Relaxed point defects in LiBO2 (Cc)

Each is one defect in a periodic cell, named by the atoms that it adds and removes. Nearby atoms may have rearranged, and its site needn't be the most stable one. Unless it was free, the lattice is the bulk crystal's, which may come from another functional.

B in place of one O atom (B31Li30O59, charge -2, atomic moments summing to 0.6 μB), relaxed in r2SCAN:
120
Lattice="-3.8647 2.9438 -8.323 8.5794 2.9438 -4.159 3.1431 -5.8877 -8.3213" pbc="T T T"
B 4.677 -0.737 -18.578
O 4.746 0.457 -17.697
O 7.378 -1.016 -17.461
Li 6.549 0.701 -17.305
B 8.672 -0.758 -16.755
Li 3.975 -2.241 -16.548
B 3.912 0.708 -16.479
O 4.429 1.914 -15.809
O 3.966 -0.536 -15.668
O 6.587 0.987 -15.38
O -0.413 -1.962 -15.311
O 8.459 -0.507 -15.303
Li 5.809 -0.765 -15.209
B 5.748 2.197 -15.213
O 1.749 -1.017 -14.791
Li 7.885 -2.233 -14.65
B 7.901 0.711 -14.662
B 0.902 -2.207 -14.647
B 3.168 -0.782 -14.419
Li 3.196 2.165 -14.328
O 3.662 -1.998 -13.76
O 5.61 2.49 -13.76
O 3.342 0.403 -13.597
O 10.185 -2.485 -13.529
O 5.827 -1.038 -13.295
O 0.706 -2.5 -13.195
O 7.673 0.438 -13.215
B 4.972 -2.229 -13.138
Li 5.115 0.731 -13.097
B 5.006 3.701 -13.13
O 7.951 -1.961 -12.741
B 7.111 -0.763 -12.591
Li 7.207 2.219 -12.614
Li -0.167 -0.926 -12.491
B 2.498 0.673 -12.395
Li 2.335 3.655 -12.391
B 9.353 -2.204 -12.325
B 0.887 0.853 -12.324
Li 2.379 -2.146 -12.162
O 3.042 1.991 -11.804
O 2.848 -3.949 -11.651
O 4.8 -2.484 -11.689
O 9.879 -1.006 -11.669
O -2.277 0.474 -11.691
O 4.907 3.434 -11.673
O 9.379 -3.421 -11.463
O 2.591 -0.452 -11.383
O 5.081 0.988 -11.194
O 6.93 -0.506 -11.133
B 4.264 2.216 -11.087
O -0.201 2.594 -11.116
Li 4.239 5.129 -11.052
B 4.185 -3.677 -11.029
Li 4.294 -0.783 -10.943
B 1.239 -0.081 -10.845
O 7.157 1.939 -10.683
O 7.129 -3.884 -10.633
O 0.109 -1.053 -10.597
Li -0.686 0.816 -10.594
B 6.35 0.718 -10.51
Li 1.577 2.205 -10.5
Li 6.41 3.685 -10.493
Li 6.277 -2.209 -10.433
Li 8.637 -0.749 -10.263
Li 1.583 -3.691 -10.246
O 4.162 -3.443 -9.578
O 9.032 0.997 -9.619
O 4.031 2.47 -9.628
O 2.073 3.914 -9.646
O 2.183 -2.179 -9.514
O 1.51 0.606 -9.473
O 4.28 -1.029 -9.068
O 6.176 0.456 -9.05
Li 3.351 0.645 -9.099
O -2.774 1.984 -9.141
O -0.904 3.467 -9.038
B 3.398 3.653 -9.011
Li 3.451 -5.102 -8.929
B 3.401 -2.293 -8.947
O -0.678 1.039 -8.591
O 6.352 3.916 -8.563
O 6.39 -1.956 -8.537
B 5.544 -0.747 -8.402
B -1.484 2.25 -8.442
Li 5.519 2.163 -8.406
Li 5.58 -3.659 -8.342
Li 0.862 -2.133 -8.33
B 0.738 0.78 -8.248
Li 7.846 0.727 -8.137
O 3.216 3.392 -7.554
O 1.273 1.946 -7.503
O 3.319 -2.532 -7.428
O 0.782 -0.45 -7.353
O 7.817 2.473 -7.291
O 3.463 0.994 -7.107
O -1.657 2.483 -6.975
B 2.623 -3.679 -6.866
Li 2.66 -0.771 -6.935
O 5.384 -0.466 -6.945
B 2.609 2.181 -6.923
O 5.584 1.945 -6.48
B 4.731 0.722 -6.349
Li 4.819 -2.212 -6.168
B -0.034 -0.733 -6.126
Li 0.026 2.198 -6.091
B 6.989 2.203 -6.076
O 2.462 2.463 -5.458
O 2.348 -3.422 -5.422
O 7.533 0.999 -5.42
O -0.008 0.474 -5.233
O 2.521 -0.944 -4.977
O 4.475 0.497 -4.923
B 1.768 -2.183 -4.828
Li 1.842 0.774 -4.807
B 3.84 -0.75 -4.26
Li 3.961 2.202 -4.235
B -0.817 0.734 -3.997
O 1.859 1.036 -2.905
Li 1.112 -0.709 -2.736
B 3.126 0.801 -2.178

B in place of one Li atom (B31Li29O60, charge +2), loosely relaxed in r2SCAN:
120
Lattice="-3.8647 2.9438 -8.323 8.5794 2.9438 -4.159 3.1431 -5.8877 -8.3213" pbc="T T T"
B 4.623 -0.691 -18.573
O 4.739 0.527 -17.717
O 7.34 -1.022 -17.469
Li 6.645 0.752 -17.298
B 8.666 -0.742 -16.763
B 3.944 -2.259 -16.61
O 4.419 1.944 -15.835
O 3.902 -1.118 -15.711
O -0.436 -1.969 -15.382
O 6.589 1.001 -15.379
O 8.496 -0.462 -15.32
Li 5.767 -0.752 -15.195
B 5.797 2.222 -15.224
O 1.674 -1.056 -14.817
B 0.845 -2.243 -14.692
B 7.895 0.73 -14.696
Li 8.012 -2.184 -14.637
B 3.07 -0.96 -14.404
Li 3.149 2.176 -14.392
O 5.597 2.498 -13.789
O 3.188 0.358 -13.678
O 3.549 -2.038 -13.578
O 10.133 -2.512 -13.52
O 5.771 -1.026 -13.272
O 0.65 -2.498 -13.246
O 7.702 0.454 -13.245
B 5 3.706 -13.158
B 4.926 -2.234 -13.092
Li 5.002 0.734 -13.146
O 0.958 1.006 -12.812
O 7.915 -1.969 -12.713
Li 0.143 -0.73 -12.62
B 7.089 -0.739 -12.609
Li 7.096 2.179 -12.598
B 2.354 0.707 -12.427
Li 2.385 3.706 -12.419
B 9.32 -2.222 -12.321
Li 2.295 -2.249 -12.217
O 2.924 1.952 -11.845
O 4.838 -2.541 -11.653
O 9.87 -1.007 -11.705
O -2.222 0.474 -11.708
O 4.827 3.431 -11.705
O 2.871 -3.972 -11.611
O 2.379 -0.441 -11.489
O 9.365 -3.459 -11.396
O 6.918 -0.451 -11.155
O 5.039 1.027 -11.218
O 0.004 2.51 -11.178
Li 4.237 -0.745 -11.092
B 4.195 2.222 -11.133
Li 4.222 5.133 -11.052
B 4.199 -3.709 -11.008
O 7.128 -3.885 -10.666
O 0.146 -0.992 -10.679
O 7.182 1.969 -10.685
Li 6.299 -2.164 -10.546
Li -0.641 0.759 -10.547
B 6.334 0.762 -10.54
Li 6.351 3.676 -10.483
Li 8.651 -0.655 -10.361
B 1.544 -0.724 -10.282
Li 1.734 2.166 -10.35
Li 1.594 -3.694 -10.197
O 3.872 2.495 -9.665
O 4.036 -3.418 -9.564
O 2.093 -1.927 -9.626
O 1.571 0.505 -9.406
O 1.864 3.957 -9.374
O 4.251 -0.994 -9.157
O 6.139 0.498 -9.081
O -2.707 1.995 -9.138
Li 3.398 -5.144 -8.963
B 3.409 -2.201 -8.979
Li 3.429 0.731 -8.999
O -0.579 3.378 -8.995
B 3.434 3.671 -8.915
O 6.399 -1.91 -8.614
O -0.655 0.971 -8.599
O 6.351 3.938 -8.568
B 5.504 -0.677 -8.464
Li 5.629 -3.681 -8.41
B 7.768 -1.89 -8.417
B -1.454 2.156 -8.396
Li 5.521 2.217 -8.424
Li 0.842 -2.153 -8.171
B 0.722 0.75 -8.248
Li 7.844 0.809 -8.186
O 1.243 2.25 -7.678
O 3.207 -2.467 -7.531
O 3.336 3.428 -7.491
O 0.851 -0.316 -7.276
O 7.803 2.479 -7.29
O 3.408 1.047 -7.093
O 5.312 -0.452 -7.025
O -1.652 2.446 -6.988
B 2.614 -3.687 -6.913
Li 2.682 -0.717 -6.874
B 2.659 2.287 -6.895
O 5.578 1.941 -6.522
Li 4.793 -2.226 -6.381
B 4.732 0.755 -6.392
B -0.017 -0.686 -6.086
B 6.977 2.194 -6.098
Li 0.045 2.183 -6.048
O 2.432 -3.405 -5.462
O 0.532 -1.917 -5.487
O 7.546 1.002 -5.456
O 2.377 2.467 -5.479
O 0.01 0.483 -5.189
O 2.684 -0.993 -4.963
O 4.548 0.491 -4.95
B 1.845 -2.193 -4.841
Li 1.866 0.728 -4.771
B 3.994 -0.727 -4.329
Li 3.942 2.22 -4.298
B -0.821 0.738 -3.979
O 1.917 0.952 -2.793
Li 1.073 -0.746 -2.721
B 3.254 0.746 -2.256

B in place of one Li atom (B31Li29O60, charge +1, atomic moments summing to 0.6 μB), loosely relaxed in r2SCAN:
120
Lattice="-3.8647 2.9438 -8.323 8.5794 2.9438 -4.159 3.1431 -5.8877 -8.3213" pbc="T T T"
B 4.617 -0.664 -18.549
O 7.316 -1.032 -17.46
Li 6.586 0.763 -17.3
B 8.642 -0.748 -16.762
B 3.971 0.964 -16.536
O 3.856 -1.357 -15.641
O -0.453 -1.978 -15.373
O 6.58 1.043 -15.391
Li 5.633 -0.686 -15.258
O 8.47 -0.464 -15.323
B 5.801 2.304 -15.277
O 1.657 -1.074 -14.796
B 0.827 -2.255 -14.689
B 7.868 0.74 -14.708
Li 7.955 -2.169 -14.627
Li 3.237 2.164 -14.504
B 3.057 -1.018 -14.384
O 5.576 2.526 -13.813
O 3.194 0.337 -13.689
O 10.134 -2.497 -13.507
O 3.522 -2.046 -13.479
O 5.758 -1.031 -13.275
O 7.681 0.461 -13.253
O 0.631 -2.508 -13.241
Li 5.006 0.742 -13.194
B 4.98 3.714 -13.165
B 4.922 -2.241 -13.066
O 0.975 1.001 -12.829
O 7.906 -1.964 -12.708
Li 0.124 -0.723 -12.63
B 7.078 -0.735 -12.608
Li 7.063 2.179 -12.606
B 2.371 0.699 -12.445
Li 2.385 3.697 -12.421
B 9.309 -2.221 -12.302
Li 2.248 -2.257 -12.172
O 2.925 1.946 -11.851
O 9.852 -1.005 -11.679
O -2.097 0.536 -11.699
O 4.823 3.437 -11.706
O 2.878 -3.968 -11.594
O 4.886 -2.559 -11.629
O 2.386 -0.442 -11.489
O 9.35 -3.471 -11.406
O 6.912 -0.438 -11.16
O 5.048 1.039 -11.247
O 0.024 2.507 -11.197
Li 4.256 -0.753 -11.098
B 4.194 2.222 -11.146
B 4.22 -3.717 -10.996
Li 4.197 5.13 -11.043
O 0.157 -1.007 -10.689
O 7.191 1.976 -10.69
O 7.121 -3.908 -10.645
Li 6.37 -2.153 -10.484
Li -0.578 0.761 -10.547
B 6.331 0.772 -10.546
Li 6.353 3.676 -10.48
Li 1.749 2.157 -10.36
B 1.552 -0.74 -10.287
Li 8.632 -0.668 -10.253
Li 1.573 -3.704 -10.197
O 3.867 2.488 -9.673
O 4.059 -3.427 -9.555
O 2.096 -1.949 -9.63
O 8.587 -2.406 -9.437
O 1.569 0.484 -9.419
O 1.859 3.925 -9.368
O 4.249 -0.997 -9.149
O 6.097 0.535 -9.099
O -2.719 1.994 -9.132
B 3.423 -2.208 -8.979
Li 3.441 0.721 -9.003
O -0.586 3.328 -9.013
Li 3.405 -5.136 -8.948
B 3.391 3.663 -8.919
O 6.406 -1.863 -8.583
O -0.664 0.947 -8.598
O 6.346 3.94 -8.565
B 5.536 -0.686 -8.466
Li 5.73 -3.651 -8.401
B -1.46 2.142 -8.405
Li 5.481 2.233 -8.417
Li 7.789 0.881 -8.275
B 0.777 3.534 -8.283
Li 0.824 -2.169 -8.165
B 0.73 0.742 -8.246
O 8.38 -0.75 -7.667
O 1.247 2.156 -7.702
O 3.21 -2.479 -7.535
O 3.31 3.419 -7.491
O 0.861 -0.336 -7.285
O 7.804 2.493 -7.287
O 3.418 1.044 -7.092
O 5.328 -0.428 -7.018
O -1.65 2.439 -6.99
B 2.604 -3.686 -6.902
Li 2.702 -0.725 -6.898
B 2.659 2.269 -6.895
O 5.573 1.968 -6.518
Li 4.846 -2.22 -6.409
B 4.747 0.764 -6.393
B -0.001 -0.675 -6.095
B 6.971 2.213 -6.093
Li 0.056 2.204 -6.042
O 2.435 -3.392 -5.458
O 0.555 -1.879 -5.474
O 2.355 2.459 -5.486
O 7.525 1.02 -5.449
O 0.007 0.5 -5.193
O 2.719 -0.969 -5
O 4.563 0.504 -4.95
B 1.875 -2.16 -4.839
Li 1.865 0.723 -4.773
B 4.019 -0.724 -4.346
Li 3.931 2.224 -4.269
B -0.82 0.751 -3.976
O 1.919 0.931 -2.799
Li 1.066 -0.756 -2.709
B 3.259 0.725 -2.261

One Li vacancy (B60Li59O120, charge -1), relaxed in r2SCAN:
239
Lattice="1.5716 -11.7753 -4.1606 -3.8647 8.8315 -8.323 10.151 2.9438 -8.3196" pbc="T T T"
Li 7.363 -0.744 -19.374
B 7.333 2.202 -19.409
O 7.164 2.48 -17.951
O 4.727 0.461 -17.714
O 7.379 -1.001 -17.461
Li 6.64 6.572 -17.467
O 7.392 4.871 -17.415
B 6.544 -2.209 -17.312
Li 6.59 0.751 -17.307
B 6.559 3.699 -17.335
B 6.542 9.578 -17.314
Li 8.705 -3.684 -16.76
B 8.678 -0.731 -16.776
B 3.895 0.734 -16.505
O 6.368 -2.483 -15.856
O 4.423 1.942 -15.856
O 6.352 3.396 -15.86
O 4.432 7.838 -15.854
O 6.363 9.307 -15.858
O 3.942 -0.468 -15.632
O 3.944 5.425 -15.633
O 6.592 0.996 -15.389
O 6.608 6.896 -15.408
O 8.495 -0.465 -15.323
Li 5.82 5.155 -15.262
B 5.759 -3.688 -15.225
Li 5.802 -0.743 -15.218
B 5.752 2.204 -15.239
B 5.764 8.087 -15.245
O 8.714 -3.949 -14.845
O 1.712 -0.996 -14.838
O 8.719 1.949 -14.844
B 7.898 -5.162 -14.692
B 0.882 -2.207 -14.703
Li 7.935 -2.205 -14.673
B 7.89 0.737 -14.703
Li 7.913 3.688 -14.694
B 10.113 -3.684 -14.424
B 3.11 -0.739 -14.422
Li 3.172 2.195 -14.421
B 3.111 5.15 -14.429
Li 3.184 8.08 -14.422
O 5.587 -3.409 -13.77
O 3.643 -1.953 -13.774
O 5.569 2.472 -13.779
O 3.64 3.939 -13.776
O 5.581 8.362 -13.782
O 3.644 9.823 -13.769
O 3.157 0.459 -13.547
O 3.153 6.349 -13.549
O 5.798 -0.992 -13.302
O 0.702 3.412 -13.252
O 5.807 4.885 -13.317
O 7.735 -5.431 -13.241
O 0.698 -2.469 -13.25
O 7.702 0.479 -13.249
B 4.966 3.683 -13.16
O 7.697 6.359 -13.245
Li 5.023 -5.143 -13.13
B 4.971 -2.204 -13.149
Li 5.008 0.742 -13.137
Li 5.016 6.625 -13.139
O 7.922 -1.923 -12.769
O 0.93 0.999 -12.756
O 7.93 3.941 -12.764
O 0.922 6.874 -12.747
B 7.118 -6.615 -12.615
B 0.1 -3.667 -12.618
Li 7.2 -3.689 -12.581
Li 0.087 -0.718 -12.566
B 7.104 -0.725 -12.624
B 0.09 2.212 -12.616
Li 7.126 2.208 -12.597
Li 0.082 5.127 -12.576
B 7.102 5.155 -12.626
Li 9.551 -5.089 -12.254
Li 2.383 -2.189 -12.338
B 9.33 -2.217 -12.332
B 2.318 0.737 -12.341
Li 9.404 0.743 -12.342
Li 2.381 3.691 -12.34
B 2.324 6.618 -12.338
Li 2.393 9.573 -12.336
O 9.86 -6.904 -11.683
O 2.855 -3.932 -11.693
O 4.788 -2.474 -11.693
O 9.873 -0.993 -11.7
O -2.225 0.419 -11.739
O 2.858 1.949 -11.691
O 4.792 3.412 -11.702
O 2.859 7.834 -11.689
O 9.31 -3.394 -11.491
O 2.358 -0.461 -11.464
O 9.369 2.483 -11.473
O 2.375 5.422 -11.466
O 6.922 -6.347 -11.163
O 5.013 -4.888 -11.216
O -0.068 -3.396 -11.164
O -1.984 -1.965 -11.222
O 6.924 -0.457 -11.165
O 5.02 1 -11.223
O -0.082 2.492 -11.174
O 6.918 5.412 -11.17
O 5.02 6.881 -11.215
O -0.086 8.365 -11.166
Li 4.225 -6.629 -11.06
B 4.179 -3.681 -11.068
Li 4.215 -0.74 -11.053
B 4.181 2.206 -11.074
Li 4.226 5.146 -11.054
O 7.125 -3.936 -10.651
O 7.14 1.952 -10.67
O 0.147 4.899 -10.653
O 0.117 -0.969 -10.648
Li 6.357 -8.085 -10.517
Li -0.659 -5.136 -10.521
B 6.317 -5.15 -10.532
B -0.688 -2.201 -10.536
Li 6.356 -2.198 -10.52
B 6.319 0.735 -10.538
Li -0.875 0.853 -10.501
B -0.718 3.674 -10.543
Li 6.337 3.687 -10.508
Li -0.674 6.624 -10.514
Li 8.621 -6.621 -10.26
Li 1.61 -3.682 -10.254
B 8.555 -3.672 -10.278
B 1.521 -0.721 -10.253
Li 8.63 -0.747 -10.266
Li 1.579 2.195 -10.265
B 8.543 2.21 -10.262
Li 8.61 5.148 -10.255
B 1.538 5.15 -10.256
Li 1.603 8.081 -10.257
O 9.09 -4.883 -9.624
O 3.998 -3.407 -9.613
O 2.064 -1.942 -9.608
O 9.079 1.002 -9.614
O 4.014 2.482 -9.618
O 2.079 3.939 -9.607
O -3.001 5.443 -9.621
O 1.585 -5.418 -9.393
O 8.591 -2.472 -9.391
O 1.595 0.47 -9.379
O 8.585 3.408 -9.39
O 1.594 6.355 -9.382
O 4.238 -6.889 -9.147
O 6.137 -5.431 -9.079
O -0.869 -2.481 -9.082
O 4.234 -0.999 -9.138
O 6.134 0.465 -9.084
O -0.879 3.406 -9.082
O 4.245 4.892 -9.144
O -2.77 7.843 -9.141
B 3.395 -8.09 -8.994
Li 3.442 -5.148 -8.975
B 3.388 -2.201 -8.985
Li 3.442 0.745 -8.978
B 3.403 3.687 -8.991
O 6.358 -7.843 -8.593
O -0.649 -4.889 -8.595
O 6.362 -1.945 -8.592
O -0.638 0.999 -8.573
O 6.355 3.932 -8.583
O -0.647 6.89 -8.592
B 5.533 -6.625 -8.455
Li -1.439 -0.733 -8.453
B 5.534 -0.737 -8.456
B -1.485 2.209 -8.451
Li 5.555 -9.575 -8.435
Li 5.569 -3.686 -8.444
Li 5.559 2.2 -8.43
Li -1.464 5.14 -8.438
B 0.752 -5.149 -8.183
Li 7.848 -5.138 -8.191
Li 0.817 -2.196 -8.172
B 7.771 -2.205 -8.187
B 0.756 0.743 -8.181
Li 7.832 0.741 -8.184
Li 0.804 3.691 -8.19
B 7.757 3.678 -8.177
B 0.754 6.628 -8.181
O 3.217 -8.363 -7.545
O 1.284 -3.939 -7.535
O 3.215 -2.479 -7.53
O 1.294 1.956 -7.531
O 3.233 3.411 -7.535
O 0.792 -6.348 -7.32
O 0.805 -0.46 -7.306
O 7.801 2.468 -7.31
O 0.797 5.427 -7.31
O 3.451 -4.888 -7.068
O 3.455 1 -7.062
O 5.346 -6.359 -7.004
O 5.353 -0.467 -7.002
O -1.643 2.487 -6.985
B 2.611 -9.572 -6.918
Li 2.642 -6.624 -6.883
B 2.604 -3.692 -6.901
Li 2.656 -0.741 -6.903
B 2.615 2.208 -6.912
O 5.577 -3.941 -6.521
O 5.575 1.944 -6.506
O -1.434 4.901 -6.506
B 4.746 -5.156 -6.377
B 4.75 0.73 -6.375
B -2.26 3.681 -6.383
Li 4.751 -8.091 -6.344
Li 4.768 -2.21 -6.348
Li 0.044 -3.701 -6.086
B -0.033 -0.738 -6.108
Li 0.038 2.199 -6.099
B 6.976 2.202 -6.099
B -0.034 5.156 -6.103
O 2.437 -9.308 -5.478
O 0.507 -7.837 -5.479
O 0.499 -1.949 -5.462
O 2.435 2.477 -5.457
O 0.5 3.944 -5.455
O 2.415 -3.427 -5.45
O -0.013 -5.429 -5.243
O 0.011 0.461 -5.232
O 2.678 -6.903 -4.994
O 2.673 -1.006 -4.996
O 4.568 0.459 -4.922
Li 1.863 -11.028 -4.811
B 1.821 -8.093 -4.823
B 1.822 -2.207 -4.833
Li 1.869 0.733 -4.827
Li 1.801 -5.231 -4.709
B 3.962 -0.741 -4.296
B -0.823 0.739 -4.029
Li -0.757 3.693 -4.018
O 1.641 -2.45 -3.382
O -0.288 1.949 -3.384
O 1.898 -4.84 -2.894
O 1.885 0.999 -2.919
B 1.052 -3.68 -2.754
Li 1.074 -0.732 -2.732
